Relaxed crystal structures

Rb2Bi(IO3)5 (Aem2), relaxed in r2SCANh:
{"group": "Aem2", "cell": {"a": 8.244, "b": 23.44, "c": 8.297}, "sites": [["Rb", "4a", 0, 0, 0], ["Rb", "4c", 0.4785, 0.25, 0.0096], ["Bi", "4b", 0.5, 0, 0.4061], ["I", "4c", 0.0556, 0.25, 0.4619], ["I", "8d", 0.2394, 0.1338, 0.7688], ["I", "8d", 0.271, 0.1066, 0.2588], ["O", "4c", 0.0981, 0.25, 0.6766], ["O", "8d", 0.0673, 0.0811, 0.2437], ["O", "8d", 0.1873, 0.1639, 0.9621], ["O", "8d", 0.1921, 0.1929, 0.4074], ["O", "8d", 0.2841, 0.0618, 0.8365], ["O", "8d", 0.315, 0.082, 0.4626], ["O", "8d", 0.3792, 0.0431, 0.1772], ["O", "8d", 0.4402, 0.1631, 0.7509]]}

Rb4LuBi(IO3)10 (C2), relaxed in r2SCANh:
{"group": "C2", "cell": {"a": 23.309, "b": 8.195, "c": 8.214, "beta": 90.18}, "sites": [["Rb", "2a", 0, 0, 0], ["Rb", "2a", 0, 0.4987, 0], ["Rb", "4c", 0.2497, 0.4843, 0.4722], ["Lu", "2b", 0, 0.5733, 0.5], ["Bi", "2b", 0, 0.0758, 0.5], ["I", "4c", 0.104, 0.7341, 0.7251], ["I", "4c", 0.105, 0.2522, 0.2788], ["I", "4c", 0.1311, 0.7288, 0.2433], ["I", "4c", 0.1329, 0.2285, 0.7659], ["I", "4c", 0.2497, 0.5431, 0.9383], ["O", "4c", 0.0401, 0.3307, 0.3856], ["O", "4c", 0.0408, 0.8167, 0.6166], ["O", "4c", 0.0607, 0.652, 0.2968], ["O", "4c", 0.0615, 0.1522, 0.7211], ["O", "4c", 0.0767, 0.53, 0.6764], ["O", "4c", 0.0791, 0.7487, 0.9304], ["O", "4c", 0.0798, 0.2604, 0.0734], ["O", "4c", 0.0823, 0.043, 0.3208], ["O", "4c", 0.1622, 0.2445, 0.5644], ["O", "4c", 0.1627, 0.5362, 0.1876], ["O", "4c", 0.1626, 0.7482, 0.4426], ["O", "4c", 0.1653, 0.0368, 0.8238], ["O", "4c", 0.1889, 0.5697, 0.8031], ["O", "4c", 0.198, 0.1324, 0.1968], ["O", "4c", 0.238, 0.8295, 0.1075]]}

Rb4BiAsI10O30 (C2), relaxed in r2SCANh:
{"group": "C2", "cell": {"a": 23.502, "b": 8.392, "c": 8.172, "beta": 90.13}, "sites": [["Rb", "2a", 0, 0, 0], ["Rb", "2a", 0, 0.4959, 0], ["Rb", "4c", 0.2489, 0.0067, 0.5241], ["Bi", "2b", 0, 0.3827, 0.5], ["As", "2b", 0, 0.8361, 0.5], ["I", "4c", 0.1078, 0.2608, 0.7334], ["I", "4c", 0.1087, 0.7597, 0.2708], ["I", "4c", 0.1303, 0.7559, 0.7577], ["I", "4c", 0.1348, 0.2675, 0.2402], ["I", "4c", 0.2468, 0.9364, 0.0521], ["O", "4c", 0.0396, 0.6859, 0.3911], ["O", "4c", 0.0442, 0.1797, 0.6297], ["O", "4c", 0.0589, 0.8235, 0.7047], ["O", "4c", 0.0651, 0.351, 0.2873], ["O", "4c", 0.0795, 0.7375, 0.0701], ["O", "4c", 0.0828, 0.2476, 0.9399], ["O", "4c", 0.0844, 0.4627, 0.6872], ["O", "4c", 0.09, 0.9619, 0.3086], ["O", "4c", 0.1598, 0.9451, 0.8213], ["O", "4c", 0.1633, 0.7446, 0.5595], ["O", "4c", 0.1644, 0.2507, 0.4432], ["O", "4c", 0.1692, 0.4511, 0.1823], ["O", "4c", 0.1943, 0.4189, 0.8081], ["O", "4c", 0.1956, 0.8456, 0.1934], ["O", "4c", 0.2328, 0.1448, 0.0892]]}

Rb4BiAl(IO3)10 (C2), relaxed in r2SCANh:
{"group": "C2", "cell": {"a": 22.454, "b": 8.769, "c": 8.154, "beta": 92.17}, "sites": [["Rb", "2a", 0, 0, 0], ["Rb", "2a", 0, 0.4801, 0], ["Rb", "4c", 0.2453, 0.478, 0.4815], ["Bi", "2b", 0, 0.119, 0.5], ["Al", "2b", 0, 0.6958, 0.5], ["I", "4c", 0.1009, 0.7385, 0.7243], ["I", "4c", 0.1123, 0.2322, 0.2743], ["I", "4c", 0.1256, 0.7301, 0.2563], ["I", "4c", 0.1399, 0.206, 0.7765], ["I", "4c", 0.2409, 0.516, 0.9419], ["O", "4c", 0.0448, 0.8575, 0.6098], ["O", "4c", 0.0479, 0.3143, 0.3732], ["O", "4c", 0.0501, 0.6863, 0.3148], ["O", "4c", 0.0588, 0.5788, 0.6323], ["O", "4c", 0.0618, 0.1703, 0.7293], ["O", "4c", 0.0719, 0.7421, 0.9253], ["O", "4c", 0.0863, 0.2449, 0.0641], ["O", "4c", 0.0881, 0.0387, 0.315], ["O", "4c", 0.1499, 0.5413, 0.2058], ["O", "4c", 0.1638, 0.749, 0.453], ["O", "4c", 0.1648, 0.0139, 0.824], ["O", "4c", 0.168, 0.2224, 0.5733], ["O", "4c", 0.1743, 0.5319, 0.8096], ["O", "4c", 0.2095, 0.1107, 0.1924], ["O", "4c", 0.2415, 0.8191, 0.103]]}

Rb4BiSc(IO3)10 (C2), relaxed in r2SCAN:
{"group": "C2", "cell": {"a": 23.291, "b": 8.194, "c": 8.188, "beta": 90.34}, "sites": [["Rb", "2a", 0, 0, 0], ["Rb", "2a", 0, 0.495, 0], ["Rb", "4c", 0.2491, 0.4802, 0.4663], ["Bi", "2b", 0, 0.0783, 0.5], ["Sc", "2b", 0, 0.582, 0.5], ["I", "4c", 0.1024, 0.7312, 0.7226], ["I", "4c", 0.1048, 0.256, 0.2808], ["I", "4c", 0.1288, 0.7299, 0.2463], ["I", "4c", 0.1332, 0.2278, 0.7687], ["I", "4c", 0.2485, 0.5486, 0.9338], ["O", "4c", 0.0387, 0.3327, 0.385], ["O", "4c", 0.0389, 0.8144, 0.6125], ["O", "4c", 0.0585, 0.6492, 0.3031], ["O", "4c", 0.0625, 0.1424, 0.7243], ["O", "4c", 0.0733, 0.5283, 0.6689], ["O", "4c", 0.0777, 0.7452, 0.9299], ["O", "4c", 0.0806, 0.2604, 0.0721], ["O", "4c", 0.083, 0.044, 0.3218], ["O", "4c", 0.1609, 0.5379, 0.1872], ["O", "4c", 0.1618, 0.7484, 0.4459], ["O", "4c", 0.1626, 0.241, 0.5653], ["O", "4c", 0.1679, 0.0394, 0.8326], ["O", "4c", 0.1863, 0.5619, 0.797], ["O", "4c", 0.2021, 0.152, 0.2018], ["O", "4c", 0.234, 0.837, 0.1128]]}

Rb4PrBi(IO3)10 (C2), relaxed in r2SCAN:
{"group": "C2", "cell": {"a": 23.544, "b": 8.278, "c": 8.269, "beta": 90.17}, "sites": [["Rb", "2a", 0, 0, 0], ["Rb", "2a", 0, 0.4983, 0], ["Rb", "4c", 0.2492, 0.0117, 0.477], ["Pr", "2b", 0, 0.4277, 0.5], ["Bi", "2b", 0, 0.9212, 0.5], ["I", "4c", 0.1064, 0.2561, 0.2707], ["I", "4c", 0.1063, 0.7593, 0.7284], ["I", "4c", 0.1333, 0.7681, 0.2405], ["I", "4c", 0.1355, 0.2724, 0.7628], ["I", "4c", 0.2491, 0.9595, 0.9424], ["O", "4c", 0.0423, 0.1751, 0.3744], ["O", "4c", 0.0426, 0.6766, 0.619], ["O", "4c", 0.0609, 0.8339, 0.2841], ["O", "4c", 0.0644, 0.3446, 0.7168], ["O", "4c", 0.0806, 0.743, 0.9321], ["O", "4c", 0.0809, 0.9645, 0.6847], ["O", "4c", 0.082, 0.2428, 0.0649], ["O", "4c", 0.0818, 0.4628, 0.3124], ["O", "4c", 0.1626, 0.7497, 0.4423], ["O", "4c", 0.1633, 0.9637, 0.1896], ["O", "4c", 0.1642, 0.2539, 0.5609], ["O", "4c", 0.1671, 0.4656, 0.8165], ["O", "4c", 0.1908, 0.9123, 0.8053], ["O", "4c", 0.1951, 0.397, 0.1951], ["O", "4c", 0.2479, 0.6758, 0.1009]]}

Rb4TlBi(IO3)10 (C2), relaxed in r2SCAN:
{"group": "C2", "cell": {"a": 23.27, "b": 8.326, "c": 8.232, "beta": 90.61}, "sites": [["Rb", "2a", 0, 0, 0], ["Rb", "2a", 0, 0.4981, 0], ["Rb", "4c", 0.2494, 0.4863, 0.4742], ["Tl", "2b", 0, 0.5861, 0.5], ["Bi", "2b", 0, 0.092, 0.5], ["I", "4c", 0.1044, 0.7428, 0.7231], ["I", "4c", 0.1064, 0.2506, 0.2758], ["I", "4c", 0.1316, 0.7313, 0.2399], ["I", "4c", 0.1344, 0.2293, 0.7668], ["I", "4c", 0.2486, 0.5413, 0.9379], ["O", "4c", 0.041, 0.3306, 0.3798], ["O", "4c", 0.0425, 0.8339, 0.6163], ["O", "4c", 0.0588, 0.663, 0.2807], ["O", "4c", 0.0614, 0.1629, 0.7229], ["O", "4c", 0.0758, 0.5408, 0.6653], ["O", "4c", 0.0791, 0.7494, 0.9286], ["O", "4c", 0.0825, 0.0451, 0.3187], ["O", "4c", 0.0817, 0.2599, 0.0685], ["O", "4c", 0.1621, 0.7484, 0.4427], ["O", "4c", 0.1635, 0.2445, 0.5645], ["O", "4c", 0.1629, 0.5389, 0.1872], ["O", "4c", 0.165, 0.0358, 0.8229], ["O", "4c", 0.1875, 0.5698, 0.8008], ["O", "4c", 0.1981, 0.1177, 0.2017], ["O", "4c", 0.2423, 0.827, 0.1006]]}

Rb4BiGa(IO3)10 (C2), relaxed in r2SCANh:
{"group": "C2", "cell": {"a": 22.571, "b": 8.736, "c": 8.164, "beta": 92.01}, "sites": [["Rb", "2a", 0, 0, 0], ["Rb", "2a", 0, 0.4829, 0], ["Rb", "4c", 0.2458, 0.4802, 0.4806], ["Bi", "2b", 0, 0.1216, 0.5], ["Ga", "2b", 0, 0.6903, 0.5], ["I", "4c", 0.1022, 0.7416, 0.7258], ["I", "4c", 0.1118, 0.2333, 0.2737], ["I", "4c", 0.1269, 0.7308, 0.2531], ["I", "4c", 0.1391, 0.2107, 0.7753], ["I", "4c", 0.2422, 0.5182, 0.9428], ["O", "4c", 0.0457, 0.8601, 0.6142], ["O", "4c", 0.048, 0.3171, 0.3733], ["O", "4c", 0.0513, 0.684, 0.3054], ["O", "4c", 0.0614, 0.1748, 0.7282], ["O", "4c", 0.0617, 0.5772, 0.6365], ["O", "4c", 0.0736, 0.7434, 0.9271], ["O", "4c", 0.0859, 0.2467, 0.064], ["O", "4c", 0.087, 0.0398, 0.3148], ["O", "4c", 0.1524, 0.542, 0.2037], ["O", "4c", 0.1633, 0.7498, 0.4517], ["O", "4c", 0.1637, 0.0179, 0.8234], ["O", "4c", 0.1675, 0.2261, 0.5726], ["O", "4c", 0.1766, 0.5368, 0.8096], ["O", "4c", 0.2068, 0.1024, 0.1952], ["O", "4c", 0.2432, 0.8175, 0.0952]]}

Rb4BiSb(IO3)10 (C2), relaxed in r2SCANh:
{"group": "C2", "cell": {"a": 23.536, "b": 8.38, "c": 8.202, "beta": 90.26}, "sites": [["Rb", "2a", 0, 0, 0], ["Rb", "2a", 0, 0.4946, 0], ["Rb", "4c", 0.2492, 0.0038, 0.5219], ["Bi", "2b", 0, 0.3857, 0.5], ["Sb", "2b", 0, 0.8648, 0.5], ["I", "4c", 0.1081, 0.2622, 0.7344], ["I", "4c", 0.1079, 0.7541, 0.2699], ["I", "4c", 0.1322, 0.7574, 0.7593], ["I", "4c", 0.1345, 0.2643, 0.2421], ["I", "4c", 0.2481, 0.9473, 0.052], ["O", "4c", 0.0419, 0.6801, 0.3836], ["O", "4c", 0.045, 0.1795, 0.6287], ["O", "4c", 0.0604, 0.8238, 0.7087], ["O", "4c", 0.0635, 0.3392, 0.2878], ["O", "4c", 0.08, 0.7367, 0.0677], ["O", "4c", 0.0829, 0.246, 0.9394], ["O", "4c", 0.0835, 0.4634, 0.6888], ["O", "4c", 0.0873, 0.9565, 0.3118], ["O", "4c", 0.1615, 0.9486, 0.8169], ["O", "4c", 0.1633, 0.7427, 0.5599], ["O", "4c", 0.164, 0.2473, 0.4444], ["O", "4c", 0.1663, 0.4524, 0.1879], ["O", "4c", 0.1926, 0.4229, 0.8103], ["O", "4c", 0.196, 0.8647, 0.191], ["O", "4c", 0.237, 0.1576, 0.0915]]}

Rb4YBi(IO3)10 (C2), relaxed in r2SCANh:
{"group": "C2", "cell": {"a": 23.345, "b": 8.217, "c": 8.225, "beta": 90.14}, "sites": [["Rb", "2a", 0, 0, 0], ["Rb", "2a", 0, 0.4996, 0], ["Rb", "4c", 0.2498, 0.486, 0.4743], ["Y", "2b", 0, 0.5731, 0.5], ["Bi", "2b", 0, 0.0765, 0.5], ["I", "4c", 0.1053, 0.2492, 0.2772], ["I", "4c", 0.1047, 0.7364, 0.7264], ["I", "4c", 0.1323, 0.7284, 0.242], ["I", "4c", 0.133, 0.229, 0.7647], ["I", "4c", 0.25, 0.0406, 0.0601], ["O", "4c", 0.041, 0.329, 0.3848], ["O", "4c", 0.0416, 0.8194, 0.6188], ["O", "4c", 0.0613, 0.1565, 0.7199], ["O", "4c", 0.0616, 0.6541, 0.2936], ["O", "4c", 0.078, 0.5322, 0.6792], ["O", "4c", 0.0799, 0.2598, 0.0726], ["O", "4c", 0.0798, 0.7507, 0.9314], ["O", "4c", 0.0819, 0.0413, 0.3194], ["O", "4c", 0.1623, 0.2458, 0.5634], ["O", "4c", 0.1631, 0.7482, 0.4417], ["O", "4c", 0.1645, 0.036, 0.8203], ["O", "4c", 0.1635, 0.5352, 0.1881], ["O", "4c", 0.1898, 0.5735, 0.8049], ["O", "4c", 0.1964, 0.1211, 0.1962], ["O", "4c", 0.2407, 0.8259, 0.1044]]}

Rb4LaBi(IO3)10 (C2), relaxed in r2SCANh:
{"group": "C2", "cell": {"a": 23.487, "b": 8.294, "c": 8.27, "beta": 90.21}, "sites": [["Rb", "2a", 0, 0, 0], ["Rb", "2a", 0, 0.4979, 0], ["Rb", "4c", 0.2492, 0.0098, 0.4799], ["La", "2b", 0, 0.4279, 0.5], ["Bi", "2b", 0, 0.9199, 0.5], ["I", "4c", 0.1069, 0.2536, 0.2702], ["I", "4c", 0.1066, 0.7618, 0.7295], ["I", "4c", 0.1327, 0.7669, 0.2416], ["I", "4c", 0.1358, 0.2727, 0.7634], ["I", "4c", 0.2489, 0.9625, 0.9446], ["O", "4c", 0.0436, 0.1712, 0.3735], ["O", "4c", 0.0439, 0.6779, 0.6192], ["O", "4c", 0.0603, 0.8286, 0.2859], ["O", "4c", 0.0647, 0.3427, 0.7174], ["O", "4c", 0.0805, 0.7441, 0.9312], ["O", "4c", 0.0809, 0.9646, 0.6851], ["O", "4c", 0.082, 0.2417, 0.0659], ["O", "4c", 0.0827, 0.4589, 0.3124], ["O", "4c", 0.1623, 0.7485, 0.4419], ["O", "4c", 0.1616, 0.9623, 0.1922], ["O", "4c", 0.1642, 0.2533, 0.5627], ["O", "4c", 0.1668, 0.4654, 0.8153], ["O", "4c", 0.1902, 0.918, 0.8093], ["O", "4c", 0.196, 0.3936, 0.1898], ["O", "4c", 0.2462, 0.6762, 0.1007]]}

Rb4BiIn(IO3)10 (C2), relaxed in r2SCANh:
{"group": "C2", "cell": {"a": 23.128, "b": 8.271, "c": 8.205, "beta": 90.39}, "sites": [["Rb", "2a", 0, 0, 0], ["Rb", "2a", 0, 0.4937, 0], ["Rb", "4c", 0.2494, 0.483, 0.4734], ["Bi", "2b", 0, 0.0849, 0.5], ["In", "2b", 0, 0.5812, 0.5], ["I", "4c", 0.1028, 0.7348, 0.7228], ["I", "4c", 0.1058, 0.2526, 0.2793], ["I", "4c", 0.129, 0.728, 0.2444], ["I", "4c", 0.1335, 0.2259, 0.7685], ["I", "4c", 0.2486, 0.5389, 0.9376], ["O", "4c", 0.0404, 0.3312, 0.3843], ["O", "4c", 0.0417, 0.8255, 0.6127], ["O", "4c", 0.0573, 0.6539, 0.2941], ["O", "4c", 0.0611, 0.155, 0.7242], ["O", "4c", 0.0733, 0.5351, 0.6654], ["O", "4c", 0.0771, 0.7451, 0.9277], ["O", "4c", 0.0809, 0.2589, 0.0728], ["O", "4c", 0.0831, 0.0455, 0.3218], ["O", "4c", 0.1605, 0.5369, 0.189], ["O", "4c", 0.1613, 0.7464, 0.4437], ["O", "4c", 0.1628, 0.2415, 0.5667], ["O", "4c", 0.1651, 0.0341, 0.8256], ["O", "4c", 0.1867, 0.5595, 0.803], ["O", "4c", 0.2002, 0.1335, 0.1973], ["O", "4c", 0.2366, 0.8283, 0.1076]]}

Rb4BiIn(IO3)10 (C2), no spin, relaxed in r2SCANh:
{"group": "C2", "cell": {"a": 23.133, "b": 8.269, "c": 8.204, "beta": 90.39}, "sites": [["Rb", "2a", 0, 0.0061, 0], ["Rb", "2a", 0, 0.5, 0], ["Rb", "4c", 0.2494, 0.4893, 0.4732], ["Bi", "2b", 0, 0.091, 0.5], ["In", "2b", 0, 0.5875, 0.5], ["I", "4c", 0.1028, 0.741, 0.7228], ["I", "4c", 0.1058, 0.2589, 0.2791], ["I", "4c", 0.129, 0.7343, 0.2444], ["I", "4c", 0.1335, 0.2323, 0.7684], ["I", "4c", 0.2487, 0.5451, 0.9376], ["O", "4c", 0.0417, 0.8317, 0.6126], ["O", "4c", 0.0404, 0.3375, 0.3841], ["O", "4c", 0.0573, 0.6603, 0.2942], ["O", "4c", 0.0611, 0.1612, 0.7241], ["O", "4c", 0.0733, 0.5413, 0.6654], ["O", "4c", 0.0771, 0.7514, 0.9276], ["O", "4c", 0.0809, 0.2651, 0.0726], ["O", "4c", 0.0831, 0.0517, 0.3217], ["O", "4c", 0.1604, 0.5431, 0.1892], ["O", "4c", 0.1613, 0.7528, 0.4437], ["O", "4c", 0.1651, 0.0405, 0.8256], ["O", "4c", 0.1628, 0.2479, 0.5666], ["O", "4c", 0.1867, 0.5656, 0.8032], ["O", "4c", 0.2002, 0.1402, 0.1971], ["O", "4c", 0.2364, 0.8345, 0.108]]}
